Relaxed structures from a DFT study of the reaction Si-H + CH3OH → Si-OCH3 + H2 of one molecule with one Si-H bond in hydrogenated amorphous silicon nitride (SiN:H) with 20% H (modelled as Si44N62H26)

They can include metastable forms, forms that only their symmetry keeps from distorting, and reference structures, such as a clean host or a free molecule. Many lattices were held, and may come from another functional. Learned potentials proposed many of the starting structures, and made any amorphous part.

A cell of the film after the reaction, with the volatile product taken out (1 C, 28 H, 62 N, 1 O and 44 Si atoms), relaxed in r2SCAN+rVV10:
136
Lattice="11.0636 -0.2972 -0.3035 -0.2843 11.68 0.162 -0.305 0.1654 11.3436" pbc="T T T"
N 9.388 0.831 0.251
Si 2.959 8.011 0.47
N 4.643 8.654 0.457
N 6.376 4.671 0.675
N 1.066 0.347 0.774
N 1.429 5.157 0.826
N 6.52 0.04 0.886
Si 4.928 0.934 0.982
N 10.418 3.336 1.014
Si 0.999 3.544 1.059
Si 1.773 10.642 1.088
Si 6.826 3.029 1.206
H 9.969 4.231 1.163
H 5.611 5.054 1.237
Si 10.551 8.042 1.28
Si 9.629 1.955 1.547
H 9.194 8.574 1.472
N 3.376 11.478 1.526
H 7.132 9.022 1.777
H 9.031 10.491 1.926
N 2.378 7.378 2.049
N 5.558 2.21 2.128
N 0.583 9.616 2.055
N 1.975 2.65 2.201
N 8.227 2.677 2.214
Si 1.174 6.111 2.237
N 10.666 6.568 2.162
Si 4.982 8.693 2.173
Si 1.235 1.095 2.373
N 6.496 9.345 2.521
H 7.784 5.309 2.584
Si 6.844 11.039 2.554
N 8.506 11.044 2.602
N 10.737 1.157 2.661
H 5.005 7.286 2.658
H 3.788 4.248 3.247
N 3.728 9.434 3.192
Si 3.312 11.152 3.199
N 8.436 5.148 3.357
H 7.876 8.127 3.352
Si 2.444 3.673 3.504
Si 9.554 6.432 3.527
N 1.635 11.478 3.539
Si 9.873 0.028 3.574
N 1.304 4.995 3.595
Si 2.68 8.099 3.619
Si 0.644 10.058 3.704
Si 5.88 1.672 3.774
Si 8.526 3.479 3.793
N 6.788 0.177 3.865
N 4.314 0.695 3.92
N 8.735 7.889 3.856
N 10.349 10.275 4.229
H 3.338 7.093 4.478
N 1.275 8.66 4.489
N 7.268 2.72 4.669
N 10.079 3.396 4.678
N 2.417 2.73 4.945
N 10.597 6.171 4.859
Si 9.197 9.155 4.896
N 9.273 0.714 5.03
Si 0.267 4.949 5.026
Si 3.608 1.507 5.196
Si 7.731 -0.079 5.316
H 4.928 3.437 5.332
H 6.962 9.347 5.305
H 3.538 10.098 5.294
N 5.072 2.429 5.434
N 7.786 9.916 5.503
Si 10.034 2.078 5.834
Si 0.369 7.85 5.757
N 10.193 8.541 6.142
Si 6.658 2.287 6.242
H 3.662 8.556 6.165
C 3.501 9.633 6.266
N 1.3 4.79 6.408
Si 1.899 3.204 6.535
H -0.004 11.493 6.549
N 3.274 0.681 6.625
N 6.896 0.558 6.727
O 2.22 9.927 6.849
H 4.308 10.076 6.847
H 2.445 11.486 6.823
H 9.076 2.37 6.935
N 0.524 2.243 6.966
N 1.427 7.44 7.003
H 6.851 3.242 7.334
N -0.191 11.389 7.546
N 3.326 3.177 7.567
Si 10.223 9.524 7.553
Si 1.613 5.908 7.671
H 7.939 9.103 7.705
Si 1.786 8.793 7.965
Si 3.587 1.499 8.058
N 3.318 5.939 8.158
Si 0.622 1.094 8.269
N 8.673 9.46 8.31
Si 6.366 0.001 8.417
H 4.647 9.737 8.489
N 5.229 1.347 8.702
Si 3.778 4.391 8.699
H 9.58 1.043 8.843
N 3.202 8.629 8.871
N 0.398 9.176 8.861
N 5.444 10.061 9.036
N 2.196 1.295 9.106
H -0.239 5.476 9.144
N 10.533 1.044 9.218
N 0.758 5.666 9.163
N 5.378 4.194 9.321
Si 3.712 7.081 9.382
N 7.661 -0.038 9.599
H 3.069 9.297 9.646
Si 8.274 10.083 9.845
N 5.362 7.073 9.904
Si 5.419 2.562 9.977
H 7.538 5.604 9.997
N 2.829 4.16 10.093
H 0.177 2.695 10.331
Si 6.104 5.472 10.327
Si 2.473 2.49 10.404
Si 5.583 8.819 10.416
Si 0.097 9.35 10.5
N 9.885 10.275 10.524
Si 1.771 5.432 10.581
N 2.691 6.861 10.742
Si 10.442 0.261 10.787
N 7.239 9.064 10.824
N 4.068 2.051 11
N 6.802 2.433 10.964
N 0.934 2.856 11.01
H -0.45 7.068 11.042
N 10.438 7.738 10.98
Si 7.446 0.821 11.103
H 7.737 8.243 11.168
N 1.701 9.607 11.225

A cell of the film after the gas was taken out (26 H, 62 N and 44 Si atoms), relaxed in r2SCAN+rVV10:
132
Lattice="11.0636 -0.2972 -0.3035 -0.2843 11.68 0.162 -0.305 0.1654 11.3436" pbc="T T T"
N 9.271 0.999 0.244
Si 2.85 8.159 0.46
N 4.529 8.791 0.468
N 6.232 4.812 0.675
N 0.956 0.465 0.792
N 1.322 5.303 0.808
N 6.392 0.183 0.891
Si 4.789 1.066 0.999
N 10.315 3.501 1.075
Si 0.887 3.689 1.075
Si 1.66 10.765 1.097
Si 6.689 3.168 1.21
H 9.854 4.394 1.189
H 5.483 5.206 1.25
Si 10.44 8.189 1.31
H 9.087 8.727 1.509
Si 9.513 2.105 1.554
N 3.26 11.582 1.556
H 7.001 9.176 1.749
H 8.913 10.643 1.909
N 5.425 2.347 2.137
N 2.282 7.52 2.063
N 0.488 9.745 2.08
N 1.869 2.779 2.201
N 8.097 2.816 2.211
Si 1.078 6.248 2.241
N 10.566 6.705 2.176
Si 4.868 8.829 2.197
Si 1.123 1.224 2.382
N 6.386 9.484 2.517
H 7.651 5.451 2.592
Si 6.725 11.179 2.554
N 8.388 11.191 2.589
N 10.622 1.292 2.663
H 4.898 7.419 2.67
Si 3.2 11.264 3.239
H 3.69 4.351 3.288
H 7.765 8.263 3.34
N 3.639 9.563 3.273
N 8.313 5.283 3.355
Si 2.34 3.781 3.52
Si 9.435 6.562 3.525
Si 9.752 0.163 3.571
N 1.205 5.116 3.594
N 1.522 11.62 3.573
Si 2.578 8.236 3.661
Si 0.532 10.204 3.724
Si 5.759 1.805 3.781
Si 8.4 3.615 3.79
N 6.677 0.317 3.865
N 4.207 0.819 3.929
N 8.615 8.017 3.857
N 10.221 10.406 4.231
H 3.209 7.216 4.521
N 1.175 8.824 4.53
N 7.139 2.862 4.673
N 9.957 3.526 4.669
N 10.481 6.294 4.853
Si 9.069 9.285 4.898
N 9.15 0.846 5.029
N 2.298 2.816 4.955
Si 0.153 5.072 5.016
Si 3.499 1.597 5.217
Si 7.61 0.053 5.319
H 6.832 9.481 5.314
H 4.786 3.547 5.362
N 4.95 2.542 5.459
N 7.66 10.049 5.502
Si 9.907 2.209 5.828
Si 0.237 7.978 5.752
N 10.059 8.662 6.145
Si 6.543 2.421 6.25
N 1.188 4.906 6.398
Si 1.765 3.313 6.53
H -0.156 11.604 6.549
N 3.219 0.693 6.635
N 6.785 0.695 6.735
H 2.491 11.457 6.782
H 8.953 2.512 6.928
H 1.75 10.053 6.936
N 0.397 2.349 6.954
N 1.304 7.573 6.983
H 6.728 3.373 7.347
N -0.313 11.489 7.55
N 3.193 3.244 7.555
Si 1.491 6.04 7.65
Si 10.087 9.631 7.57
H 7.792 9.251 7.725
Si 1.627 8.961 7.913
Si 3.454 1.569 8.071
N 3.196 6.046 8.124
Si 0.478 1.205 8.264
N 8.537 9.594 8.324
H 4.655 9.804 8.326
Si 6.247 0.127 8.414
N 5.088 1.452 8.731
Si 3.618 4.492 8.674
N 3.099 8.782 8.73
H 9.44 1.116 8.826
N 0.24 9.243 8.881
N 5.354 10.166 8.978
N 2.052 1.394 9.107
N 0.604 5.821 9.138
N 10.393 1.169 9.198
H -0.284 6.319 9.171
N 5.198 4.316 9.341
Si 3.58 7.234 9.314
H 3.075 9.493 9.473
N 7.526 0.097 9.615
N 5.221 7.216 9.875
Si 8.152 10.225 9.862
Si 5.26 2.683 9.992
N 2.592 4.273 10.018
H 7.375 5.719 9.973
H 0.077 3.049 10.297
Si 5.946 5.602 10.32
Si 2.303 2.602 10.402
Si 5.464 8.948 10.405
Si 1.628 5.609 10.548
Si -0.036 9.483 10.515
N 9.764 10.423 10.541
N 2.567 7.032 10.696
Si 10.339 0.431 10.785
H 10.495 6.903 10.827
N 7.112 9.201 10.836
N 3.901 2.192 11.019
N 6.651 2.573 10.969
N 10.296 7.879 11.009
Si 7.323 0.97 11.109
N 0.758 2.93 11.052
H 7.61 8.381 11.186
N 1.576 9.74 11.224

A cell of the film with the gas or its products, at a minimum along the reaction's path (1 C, 30 H, 62 N, 1 O and 44 Si atoms), relaxed in r2SCAN+rVV10:
138
Lattice="10.9457 0.0126 0.1342 0.0137 10.8447 -0.291 0.1327 -0.2902 11.6509" pbc="T T T"
N 7.604 4.169 0.045
Si 2.03 7.437 0.003
N 9.858 9.22 0.033
Si 4.721 0.778 0.097
N 3.528 6.476 0.23
N 4.46 4.029 0.306
N 9.418 6.464 0.396
N 6.483 6.567 0.419
N 0.905 3.112 0.513
H 1.887 2.799 0.59
Si 6.093 3.356 0.585
Si 7.924 5.67 0.858
H 7.942 0.013 0.987
Si 0.021 1.72 1.051
Si 10.132 7.905 1.144
N 5.013 8.728 1.222
N 1.128 0.373 1.297
N 0.937 7.593 1.321
Si 3.755 5.257 1.439
H 1.675 4.26 1.661
N 4.647 0.617 1.805
Si 5.818 7.331 1.822
H 3.189 2.675 2.007
N 2.344 4.8 2.237
Si 4.423 9.951 2.308
H 9.043 2.261 2.433
N 5.832 3.227 2.365
H 9.408 8.047 2.401
H 7.498 8.73 2.419
N 7.733 5.287 2.548
N 4.981 5.917 2.539
N 10.034 2.097 2.621
Si 4.407 2.16 2.603
N 2.782 9.571 2.618
Si 1.477 10.692 2.589
Si 1.63 8.23 2.788
N 6.91 8.075 2.945
N 0.423 9.425 3.129
Si 6.172 4.765 3.166
H 8.285 5.836 3.204
H 0.201 5.186 3.632
Si 1.686 5.214 3.758
N 2.148 6.95 3.824
N 1.221 1.231 3.855
N 5.2 10.122 3.86
Si 10.439 1.514 4.198
N 3.955 1.806 4.229
Si 6.234 8.836 4.333
N 9.273 0.186 4.459
H 4.811 7.037 4.502
Si 10.313 9.666 4.526
H 2.592 7.292 4.673
H 10.012 7.355 4.761
Si 2.337 2.147 4.862
N 2.14 3.899 4.884
N 6.201 4.704 4.919
N 9.501 8.222 4.9
Si 5.136 0.817 4.988
N 6.683 1.579 5.007
N 5.507 7.468 5.126
H 8.841 4.18 5.304
N 7.298 9.572 5.443
Si 7.89 0.368 5.524
Si 6.722 3.215 5.722
N 10.612 2.093 5.842
N 0.228 10.121 5.816
N 8.363 3.546 5.934
H 1.95 4.16 5.851
H 3.019 9.686 5.926
Si 6.325 6.196 5.952
H 1.402 8.074 5.969
O 1.103 6.063 6.124
Si 8.366 8.371 6.161
N 2.087 1.357 6.476
H 0.416 5.491 6.519
N 4.691 0.808 6.622
N 7.895 6.762 6.574
C 0.881 7.377 6.621
Si 0.445 0.854 6.702
H 10.768 7.624 6.736
H 10.979 9.515 6.729
Si 9.304 2.47 6.844
H 5.15 8.859 6.845
Si 3.182 0.112 6.952
N 8.391 0.96 7.075
H 9.862 5.214 7.103
N 6.044 3.195 7.352
H 2.987 6.2 7.365
N 5.592 5.935 7.465
H 1.266 7.512 7.635
N 8.895 9.086 7.62
Si 5.21 1.821 7.944
Si 8.816 5.93 7.883
N 5.116 8.718 7.852
H 9.835 3.077 8.055
H 0.999 5.161 8.24
N 3.148 6.509 8.33
Si 8.961 -0.107 8.351
N 10.558 0.565 8.405
Si 6.215 4.632 8.367
Si 4.759 7.146 8.42
H 8.506 8.603 8.432
H 7.724 2.445 8.537
N 3.289 -0.115 8.657
N 6.035 0.595 8.817
Si 4.957 10.135 8.793
N 7.875 4.864 8.852
H 10.206 7.591 8.91
N 4.057 2.436 9.128
N 9.661 6.765 9.142
Si 1.965 5.666 9.223
H 1.5 9.612 9.212
N 7.971 2.342 9.515
Si 2.897 1.276 9.61
N 1.313 1.948 9.612
N 8.319 10.571 9.736
N 5.303 4.729 9.794
Si 0.185 0.7 9.854
N 1.029 10.098 9.974
Si 7.111 0.99 10.082
Si 8.548 3.788 10.13
N 5.133 7.379 10.07
N 2.381 4.294 10.18
Si 4.015 3.73 10.258
N 10.311 4.191 10.295
N 1.068 6.577 10.405
Si 0.935 3.365 10.514
Si 10.37 5.954 10.521
N 5.231 9.948 10.503
Si 5.283 5.984 10.986
H 10.803 8.992 11.044
N 3.229 0.767 11.224
Si 4.605 8.546 11.212
N 2.876 8.711 11.304
Si 2.129 10.274 11.3
Si 9.11 10.369 11.293
N 10.168 0.934 11.452
N 6.193 1.537 11.452

A cell of the film with the gas or its products, at a minimum along the reaction's path (1 C, 30 H, 62 N, 1 O and 44 Si atoms), relaxed in r2SCAN+rVV10:
138
Lattice="10.9457 0.0126 0.1342 0.0137 10.8447 -0.291 0.1327 -0.2902 11.6509" pbc="T T T"
N 7.636 4.151 0.012
Si 2.046 7.405 -0.014
N 9.871 9.2 0.004
Si 4.741 0.757 0.104
N 3.553 6.459 0.224
N 4.511 4.026 0.291
N 9.431 6.441 0.347
N 6.509 6.55 0.436
H 1.91 2.7 0.53
N 0.942 3.071 0.508
Si 6.133 3.334 0.581
Si 7.944 5.651 0.831
H 7.964 -0.013 0.98
Si 0.038 1.687 1.045
Si 10.138 7.88 1.099
N 5.025 8.71 1.227
N 1.146 0.339 1.288
N 0.936 7.557 1.294
Si 3.809 5.239 1.42
H 1.782 4.133 1.602
N 4.655 0.587 1.815
Si 5.855 7.335 1.831
H 3.212 2.623 1.952
N 2.414 4.709 2.193
H 9.391 8.023 2.341
Si 4.416 9.923 2.317
H 9.035 2.105 2.417
N 5.842 3.204 2.363
H 7.457 8.808 2.417
N 7.738 5.294 2.525
N 5.02 5.912 2.54
Si 4.414 2.14 2.596
N 10.039 2.065 2.609
N 2.777 9.514 2.623
Si 1.477 10.65 2.582
Si 1.6 8.184 2.778
H 8.57 4.972 3.018
N 6.927 8.111 2.952
N 0.402 9.39 3.101
Si 6.198 4.747 3.16
H 0.179 5.131 3.489
Si 1.663 5.135 3.642
N 1.23 1.193 3.845
N 2.084 6.861 3.791
N 5.18 10.117 3.875
Si 10.446 1.478 4.191
N 3.95 1.837 4.235
H 9.292 7.564 4.196
Si 6.225 8.836 4.35
H 4.871 6.986 4.44
N 9.28 0.163 4.453
H 2.744 7.133 4.512
Si 10.328 9.636 4.533
Si 2.318 2.131 4.868
N 2.007 3.892 4.876
N 6.214 4.684 4.913
Si 5.129 0.821 4.989
N 6.687 1.558 5.002
N 9.589 8.172 4.957
N 5.507 7.443 5.108
Si 7.896 0.342 5.519
H 8.827 4.307 5.474
N 7.293 9.551 5.459
Si 6.734 3.194 5.712
H 1.393 4.043 5.685
N 10.635 2.061 5.833
H 0.445 7.596 5.782
N 0.231 10.102 5.8
N 8.384 3.492 5.879
Si 6.342 6.184 5.942
H 3.038 9.692 5.921
H 2.193 7.877 6.019
Si 8.393 8.351 6.172
C 1.292 7.429 6.438
N 2.09 1.343 6.483
H 1.411 6.343 6.535
N 4.697 0.811 6.622
N 7.902 6.738 6.55
H 0.299 9.421 6.553
Si 0.45 0.819 6.7
Si 9.321 2.446 6.824
H 5.172 8.849 6.85
Si 3.193 0.108 6.958
H 9.928 5.227 7.021
N 8.405 0.94 7.065
N 6.057 3.185 7.343
H 3.121 6.154 7.407
N 5.606 5.921 7.459
N 8.921 9.074 7.6
O 1.033 8.052 7.697
Si 8.878 5.897 7.83
Si 5.231 1.811 7.943
N 5.133 8.707 7.856
H 9.842 3.074 8.028
H 1.084 5.161 8.132
H 1.849 7.867 8.212
Si 8.983 -0.138 8.337
N 10.569 0.561 8.402
Si 6.251 4.619 8.354
N 3.19 6.521 8.362
Si 4.822 7.138 8.437
H 8.787 8.504 8.438
H 7.762 2.397 8.512
N 3.311 -0.129 8.66
H 10.475 7.369 8.714
N 6.052 0.582 8.813
N 7.915 4.854 8.82
Si 4.976 10.126 8.796
N 4.082 2.418 9.131
N 9.737 6.745 9.071
Si 1.992 5.623 9.203
H 1.449 9.603 9.18
N 7.978 2.328 9.5
Si 2.918 1.259 9.612
N 1.335 1.929 9.61
N 8.339 10.557 9.726
Si 0.197 0.69 9.849
N 5.336 4.721 9.782
N 1.041 10.094 9.971
Si 7.133 0.972 10.076
Si 8.579 3.769 10.097
N 5.192 7.367 10.085
Si 4.052 3.715 10.247
N 2.41 4.266 10.17
N 10.345 4.165 10.274
N 1.097 6.534 10.383
Si 0.958 3.342 10.509
Si 10.39 5.936 10.472
N 5.247 9.932 10.505
Si 5.316 5.962 10.989
H 10.804 8.965 10.998
N 3.25 0.751 11.227
Si 4.627 8.528 11.214
N 2.894 8.681 11.284
Si 2.146 10.248 11.285
Si 9.125 10.35 11.277
N 10.178 0.922 11.449
N 6.22 1.51 11.458

A cell of the film with the gas or its products, at a minimum along the reaction's path (1 C, 30 H, 62 N, 1 O and 44 Si atoms), relaxed in r2SCAN+rVV10:
138
Lattice="10.9457 0.0126 0.1342 0.0137 10.8447 -0.291 0.1327 -0.2902 11.6509" pbc="T T T"
N 7.633 4.261 0.012
Si 2.058 7.52 0.048
N 9.906 9.29 0.05
Si 4.758 0.851 0.12
N 3.563 6.56 0.235
N 4.49 4.118 0.286
N 9.45 6.527 0.409
N 6.516 6.658 0.437
H 1.923 2.867 0.545
N 0.947 3.208 0.494
Si 6.123 3.44 0.582
Si 7.947 5.749 0.85
H 7.987 0.083 0.991
Si 0.068 1.802 1.045
Si 10.164 7.965 1.154
N 5.037 8.807 1.243
N 1.17 0.448 1.297
Si 3.823 5.342 1.428
N 0.962 7.627 1.368
H 1.762 4.335 1.607
N 4.645 0.681 1.828
Si 5.863 7.43 1.844
H 3.198 2.738 1.994
N 2.417 4.872 2.211
Si 4.411 10.013 2.33
H 9.066 2.245 2.421
N 5.832 3.307 2.367
H 9.395 8.115 2.379
H 7.462 8.903 2.439
N 7.736 5.384 2.539
N 5.031 6.007 2.544
Si 4.411 2.236 2.609
N 10.066 2.154 2.616
Si 1.477 10.722 2.582
N 2.777 9.589 2.658
Si 1.601 8.261 2.855
H 8.568 5.08 3.043
N 6.935 8.201 2.971
N 0.394 9.475 3.107
Si 6.198 4.845 3.176
H 0.183 5.132 3.456
Si 1.655 5.205 3.677
N 1.233 1.25 3.853
N 2.003 6.954 3.944
N 5.179 10.205 3.882
Si 10.455 1.554 4.198
N 3.963 1.911 4.245
H 9.164 7.718 4.168
Si 6.212 8.924 4.359
N 9.282 0.245 4.464
Si 10.314 9.707 4.532
H 4.746 7.143 4.552
Si 2.331 2.172 4.863
N 2.007 3.918 4.856
N 6.222 4.779 4.931
H 2.304 7.28 4.862
N 9.534 8.272 4.941
Si 5.14 0.904 5
N 6.694 1.642 5.011
N 5.492 7.547 5.13
H 10.773 6.415 5.369
Si 7.896 0.429 5.53
N 7.268 9.649 5.478
H 1.368 4.027 5.648
H 8.837 4.434 5.646
Si 6.753 3.28 5.713
N 8.416 3.526 5.813
N 0.243 10.096 5.82
N 10.661 2.085 5.855
Si 6.31 6.278 5.958
H 3.084 9.686 5.994
Si 8.367 8.458 6.178
H 1.073 5.714 6.331
C 0.096 6.201 6.266
N 2.112 1.336 6.462
H 0.215 9.383 6.543
N 4.718 0.881 6.637
N 7.862 6.863 6.598
Si 0.472 0.835 6.703
Si 9.338 2.514 6.814
H 0.191 7.168 6.781
H 5.319 8.986 6.874
Si 3.233 0.139 6.976
O 10.074 5.371 7.008
N 8.419 1.012 7.075
N 6.064 3.278 7.343
H 2.854 6.657 7.349
H 1.538 3.4 7.51
H 0.909 3.798 7.482
N 5.558 6.012 7.467
N 8.932 9.149 7.626
Si 5.241 1.905 7.95
Si 8.846 6.066 7.891
N 5.219 8.82 7.871
H 9.81 3.117 8.042
Si 6.238 4.718 8.348
H 0.948 5.511 8.257
N 3.1 6.806 8.331
Si 9.001 -0.045 8.354
N 10.601 0.611 8.411
Si 4.779 7.264 8.416
H 8.474 8.693 8.419
H 7.8 2.475 8.525
N 3.342 -0.05 8.685
N 6.069 0.689 8.836
N 7.919 4.936 8.79
Si 5.011 10.222 8.82
H 10.145 7.752 8.991
N 4.083 2.521 9.13
Si 1.966 5.87 9.216
N 9.643 6.89 9.188
H 1.532 9.657 9.226
N 7.999 2.423 9.517
Si 2.942 1.348 9.623
N 1.358 2.014 9.635
N 5.343 4.821 9.787
Si 0.231 0.766 9.858
N 8.342 -0.199 10.033
N 1.075 10.165 9.981
Si 7.151 1.073 10.097
Si 8.582 3.877 10.097
N 2.399 4.426 10.093
N 5.156 7.461 10.075
Si 4.033 3.84 10.227
N 10.346 4.289 10.268
Si 0.971 3.468 10.48
Si 10.395 6.05 10.527
N 1.081 6.696 10.461
N 5.273 10.023 10.529
Si 5.319 6.07 10.988
H 10.855 9.064 11.066
N 3.273 0.847 11.237
Si 4.633 8.623 11.23
N 2.908 8.791 11.344
Si 2.171 10.352 11.305
Si 9.154 10.438 11.298
N 10.211 1.004 11.453
N 6.235 1.606 11.478

A cell of the film after the reaction, with the volatile product taken out (1 C, 28 H, 62 N, 1 O and 44 Si atoms), relaxed in r2SCAN+rVV10:
136
Lattice="10.9457 0.0126 0.1342 0.0137 10.8447 -0.291 0.1327 -0.2902 11.6509" pbc="T T T"
N 7.633 4.261 0.013
Si 2.053 7.509 0.016
N 9.901 9.293 0.038
Si 4.75 0.855 0.119
N 3.559 6.559 0.239
N 4.5 4.12 0.299
N 9.447 6.531 0.396
N 6.514 6.664 0.433
N 0.947 3.199 0.503
H 1.924 2.861 0.555
Si 6.129 3.438 0.59
Si 7.945 5.753 0.845
H 7.986 0.085 0.992
Si 0.063 1.8 1.05
Si 10.158 7.968 1.141
N 5.031 8.81 1.239
N 1.164 0.447 1.3
N 0.958 7.629 1.34
Si 3.822 5.344 1.435
H 1.769 4.325 1.628
N 4.64 0.686 1.828
Si 5.861 7.435 1.842
H 3.201 2.742 1.993
N 2.42 4.868 2.231
Si 4.409 10.016 2.328
H 9.065 2.249 2.43
N 5.838 3.306 2.375
H 9.395 8.117 2.369
H 7.458 8.911 2.438
N 7.737 5.392 2.536
N 5.033 6.011 2.546
Si 4.411 2.241 2.613
N 10.066 2.159 2.622
N 2.775 9.592 2.649
Si 1.477 10.728 2.587
Si 1.598 8.263 2.832
H 8.571 5.088 3.037
N 6.931 8.209 2.97
N 0.393 9.477 3.102
Si 6.201 4.849 3.176
H 0.18 5.135 3.474
Si 1.651 5.214 3.693
N 1.237 1.256 3.862
N 2.001 6.965 3.932
N 5.175 10.212 3.881
Si 10.459 1.563 4.205
H 9.171 7.729 4.167
N 3.96 1.926 4.252
Si 6.21 8.932 4.36
N 9.287 0.255 4.47
Si 10.32 9.716 4.533
H 4.745 7.149 4.553
Si 2.329 2.186 4.882
N 1.993 3.933 4.894
N 6.224 4.783 4.931
H 2.277 7.306 4.853
N 9.537 8.281 4.943
Si 5.138 0.911 5.002
N 6.693 1.648 5.013
N 5.492 7.553 5.132
H 10.806 6.497 5.404
Si 7.898 0.438 5.532
N 7.269 9.657 5.476
H 1.306 4.02 5.65
H 8.841 4.437 5.638
Si 6.753 3.285 5.717
N 8.414 3.538 5.832
N 0.25 10.114 5.817
N 10.664 2.104 5.86
Si 6.312 6.283 5.958
H 3.066 9.711 5.982
Si 8.367 8.463 6.176
H 1.089 5.736 6.345
C 0.118 6.232 6.292
N 2.107 1.369 6.484
H 0.237 9.397 6.537
N 4.713 0.886 6.637
N 7.862 6.867 6.594
Si 0.471 0.852 6.711
Si 9.342 2.527 6.826
H 0.218 7.173 6.854
H 5.271 8.975 6.869
Si 3.223 0.156 6.976
O 10.08 5.385 6.985
N 8.421 1.022 7.078
N 6.063 3.279 7.345
H 2.938 6.47 7.319
N 5.564 6.011 7.467
N 8.929 9.154 7.625
Si 8.85 6.061 7.878
N 5.186 8.814 7.868
Si 5.242 1.905 7.952
H 9.837 3.128 8.049
H 1.026 5.273 8.211
N 3.1 6.732 8.296
Si 8.997 -0.041 8.354
N 10.595 0.614 8.412
Si 6.241 4.718 8.351
Si 4.764 7.252 8.413
H 8.483 8.691 8.421
H 7.793 2.475 8.524
N 3.332 -0.043 8.683
N 6.066 0.682 8.832
N 7.924 4.936 8.787
Si 4.998 10.22 8.816
H 10.163 7.738 8.977
N 4.092 2.519 9.138
Si 1.976 5.792 9.19
N 9.652 6.882 9.174
H 1.528 9.673 9.222
N 7.992 2.423 9.516
Si 2.935 1.357 9.619
N 1.349 2.029 9.613
N 5.348 4.818 9.793
Si 0.225 0.776 9.856
N 8.338 -0.196 10.033
N 1.067 10.176 9.979
Si 7.144 1.072 10.095
Si 8.583 3.874 10.097
N 2.416 4.404 10.142
N 5.137 7.458 10.071
Si 4.047 3.828 10.246
N 10.344 4.28 10.276
N 1.089 6.665 10.412
Si 0.973 3.462 10.493
Si 10.395 6.041 10.516
N 5.261 10.025 10.526
Si 5.315 6.07 10.988
H 10.85 9.07 11.054
N 3.262 0.852 11.235
Si 4.622 8.624 11.226
N 2.897 8.788 11.328
Si 2.163 10.354 11.304
Si 9.15 10.443 11.295
N 10.207 1.01 11.455
N 6.23 1.607 11.478

A cell of the film after the gas was taken out (26 H, 62 N and 44 Si atoms), relaxed in r2SCAN+rVV10:
132
Lattice="10.9457 0.0126 0.1342 0.0137 10.8447 -0.291 0.1327 -0.2902 11.6509" pbc="T T T"
N 7.591 4.18 0.024
Si 2.022 7.433 -0.002
Si 4.724 0.778 0.109
N 9.874 9.229 0.063
N 3.515 6.469 0.224
N 4.432 4.03 0.28
N 9.406 6.471 0.372
N 6.468 6.574 0.404
H 1.917 2.822 0.542
N 0.936 3.144 0.481
Si 6.076 3.365 0.569
Si 7.912 5.678 0.838
H 7.968 0.037 1.011
Si 0.064 1.74 1.056
Si 10.13 7.891 1.151
N 5.009 8.727 1.222
N 1.162 0.384 1.314
N 0.938 7.552 1.332
Si 3.763 5.258 1.429
H 1.69 4.281 1.639
N 4.618 0.611 1.821
Si 5.818 7.334 1.818
H 3.172 2.673 2.014
N 2.354 4.807 2.243
Si 4.411 9.934 2.321
N 5.81 3.24 2.351
H 9.406 8.004 2.413
H 7.496 8.736 2.411
H 9.111 2.335 2.454
N 7.724 5.294 2.529
N 4.974 5.924 2.537
N 10.089 2.102 2.642
Si 4.392 2.165 2.609
Si 1.487 10.656 2.598
N 2.777 9.507 2.651
Si 1.585 8.186 2.826
N 6.913 8.078 2.938
N 0.401 9.406 3.114
Si 6.17 4.77 3.161
H 8.287 5.83 3.185
H 0.137 5.044 3.571
Si 1.618 5.142 3.729
N 1.249 1.182 3.883
N 5.204 10.127 3.865
N 1.916 6.899 3.974
Si 10.469 1.478 4.213
N 3.963 1.845 4.253
Si 6.242 8.834 4.33
N 9.308 0.153 4.486
H 4.742 7.085 4.563
Si 10.347 9.629 4.561
Si 2.334 2.129 4.899
N 2.03 3.889 4.931
N 6.217 4.7 4.914
H 2.227 7.251 4.88
H 10.143 7.333 4.937
Si 5.147 0.826 4.991
N 6.705 1.567 5.005
N 9.572 8.173 4.969
N 5.506 7.477 5.127
H 8.871 4.207 5.355
N 7.331 9.547 5.429
Si 7.91 0.35 5.531
Si 6.748 3.209 5.716
H 1.478 4.044 5.784
N 0.304 10.049 5.835
N 10.644 2.038 5.865
N 8.397 3.507 5.914
Si 6.316 6.197 5.947
H 3.062 9.656 5.944
Si 8.388 8.349 6.178
N 2.109 1.324 6.501
N 4.716 0.803 6.627
N 7.879 6.75 6.569
H 0.189 9.368 6.582
Si 0.473 0.794 6.724
Si 9.33 2.444 6.849
H 5.297 8.909 6.856
Si 3.217 0.085 6.963
H 9.918 5.266 7.049
N 8.405 0.941 7.085
N 6.057 3.201 7.343
H 2.898 6.481 7.271
N 5.557 5.94 7.455
N 8.881 9.072 7.644
Si 8.847 5.919 7.845
Si 5.228 1.828 7.945
N 5.194 8.746 7.854
H 9.853 3.067 8.055
H 0.989 5.343 8.055
N 3.079 6.699 8.254
Si 8.971 -0.127 8.366
N 10.571 0.54 8.415
Si 6.218 4.648 8.351
Si 4.75 7.187 8.388
H 7.735 2.435 8.535
H 8.498 8.585 8.455
N 3.317 -0.126 8.669
N 6.053 0.609 8.829
N 7.883 4.873 8.827
H 10.246 7.574 8.846
Si 4.987 10.145 8.807
N 4.065 2.438 9.121
Si 1.931 5.758 9.119
N 9.67 6.777 9.109
H 1.495 9.592 9.229
N 7.981 2.347 9.515
Si 2.913 1.272 9.606
N 1.328 1.95 9.605
N 5.301 4.743 9.777
N 8.337 10.582 9.76
Si 0.201 0.702 9.862
N 1.039 10.101 9.985
Si 7.127 0.999 10.096
Si 8.548 3.803 10.11
N 2.365 4.348 10.05
N 5.089 7.383 10.054
Si 3.995 3.759 10.212
N 10.315 4.208 10.266
N 1.059 6.6 10.383
Si 0.944 3.395 10.465
Si 10.364 5.974 10.497
N 5.241 9.948 10.518
Si 5.268 5.994 10.969
H 10.811 8.989 11.064
N 3.239 0.771 11.223
Si 4.594 8.551 11.213
N 2.87 8.713 11.322
Si 2.14 10.28 11.306
Si 9.132 10.383 11.317
N 10.197 0.945 11.468
N 6.198 1.534 11.466
